Relaxed structures: BaVNiP2

Biaxial strain was applied to BaVNiP2 in the (001) plane. Positive strain is tensile. The atoms and the rest of the lattice relaxed, so that the only stress is the imposed one.

BaVNiP2 (I-4m2), spin-polarized, relaxed in LDA (GPAW):
{"group": "I-4m2", "cell": {"a": 3.83, "c": 12.449}, "sites": [["Ba", "2a", 0, 0, 0], ["Ni", "2d", 0, 0.5, 0.75], ["P", "4e", 0, 0, 0.3485], ["V", "2c", 0, 0.5, 0.25]]}

BaVNiP2 (I-4m2), -2% biaxial strain in the (001) plane, spin-polarized, relaxed in PBEsol (VASP):
{"group": "I-4m2", "cell": {"a": 3.785, "c": 12.768}, "sites": [["Ba", "2a", 0, 0, 0], ["Ni", "2d", 0, 0.5, 0.75], ["P", "4e", 0, 0, 0.3505], ["V", "2c", 0, 0.5, 0.25]]}

BaVNiP2 (I-4m2), -1% biaxial strain in the (001) plane, spin-polarized, relaxed in PBEsol (VASP):
{"group": "I-4m2", "cell": {"a": 3.823, "c": 12.638}, "sites": [["Ba", "2a", 0, 0, 0], ["Ni", "2d", 0, 0.5, 0.75], ["P", "4e", 0, 0, 0.3498], ["V", "2c", 0, 0.5, 0.25]]}

BaVNiP2 (I-4m2), +1% biaxial strain in the (001) plane, spin-polarized, relaxed in PBEsol (VASP):
{"group": "I-4m2", "cell": {"a": 3.9, "c": 12.386}, "sites": [["Ba", "2a", 0, 0, 0], ["Ni", "2d", 0, 0.5, 0.75], ["P", "4e", 0, 0, 0.3485], ["V", "2c", 0, 0.5, 0.25]]}

BaVNiP2 (I-4m2), +2% biaxial strain in the (001) plane, spin-polarized, relaxed in PBEsol (VASP):
{"group": "I-4m2", "cell": {"a": 3.939, "c": 12.263}, "sites": [["Ba", "2a", 0, 0, 0], ["Ni", "2d", 0, 0.5, 0.75], ["P", "4e", 0, 0, 0.3478], ["V", "2c", 0, 0.5, 0.25]]}

BaVNiP2 (I-4m2), +2% biaxial strain in the (001) plane, spin-polarized, relaxed in LDA (GPAW):
{"group": "I-4m2", "cell": {"a": 3.907, "c": 12.19}, "sites": [["Ba", "2a", 0, 0, 0], ["Ni", "2d", 0, 0.5, 0.75], ["P", "4e", 0, 0, 0.3472], ["V", "2c", 0, 0.5, 0.25]]}

BaVNiP2 (I-4m2), +2% biaxial strain in the (001) plane, other dimensions held, spin-polarized, relaxed in PBEsol (VASP):
{"group": "I-4m2", "cell": {"a": 3.939, "c": 12.51}, "sites": [["Ba", "2a", 0, 0, 0], ["Ni", "2d", 0, 0.5, 0.75], ["P", "4e", 0, 0, 0.3467], ["V", "2c", 0, 0.5, 0.25]]}
